Relaxed crystal structures

KHfO3 (Pm-3m), relaxed in r2SCAN:
{"group": "Pm-3m", "cell": {"a": 4.155}, "sites": [["K", "1a", 0, 0, 0], ["Hf", "1b", 0.5, 0.5, 0.5], ["O", "3c", 0, 0.5, 0.5]]}

RbHfO3 (Pm-3m), relaxed in r2SCAN:
{"group": "Pm-3m", "cell": {"a": 4.193}, "sites": [["Rb", "1a", 0, 0, 0], ["Hf", "1b", 0.5, 0.5, 0.5], ["O", "3c", 0, 0.5, 0.5]]}

InTaO3 (Pm-3m), relaxed in r2SCAN:
{"group": "Pm-3m", "cell": {"a": 4.036}, "sites": [["In", "1a", 0, 0, 0], ["Ta", "1b", 0.5, 0.5, 0.5], ["O", "3c", 0, 0.5, 0.5]]}

InTaO3 (C2/c), no spin, relaxed in r2SCAN:
{"group": "C2/c", "cell": {"a": 12.979, "b": 7.49, "c": 13.001, "beta": 109.64}, "sites": [["In", "4c", 0.25, 0.25, 0], ["In", "4e", 0, 0.7648, 0.25], ["In", "8f", 0.2566, 0.0915, 0.7619], ["Ta", "4a", 0, 0, 0], ["Ta", "4b", 0, 0.5, 0], ["Ta", "4d", 0.25, 0.25, 0.5], ["Ta", "4e", 0, 0.2471, 0.25], ["O", "8f", 0.0251, 0.0618, 0.1547], ["O", "8f", 0.0312, 0.25, 0.969], ["O", "8f", 0.0401, 0.4326, 0.1582], ["O", "8f", 0.1544, 0.4363, 0.527], ["O", "8f", 0.1569, 0.2525, 0.3429], ["O", "8f", 0.1574, 0.0638, 0.5344]]}

RaScO3 (Pm-3m), relaxed in r2SCAN:
{"group": "Pm-3m", "cell": {"a": 4.225}, "sites": [["Ra", "1a", 0, 0, 0], ["Sc", "1b", 0.5, 0.5, 0.5], ["O", "3c", 0, 0.5, 0.5]]}

TlTaO3 (Pm-3m), relaxed in PBEsol:
{"group": "Pm-3m", "cell": {"a": 4.033}, "sites": [["Tl", "1a", 0, 0, 0], ["Ta", "1b", 0.5, 0.5, 0.5], ["O", "3c", 0, 0.5, 0.5]]}

TlTaO3 (R3m), relaxed in r2SCAN:
{"group": "R3m", "cell": {"a": 5.745, "c": 7.057}, "sites": [["Tl", "3a", 0, 0, 0], ["Ta", "3a", 0, 0, 0.491], ["O", "9b", 0.1652, 0.8348, 0.3504]]}
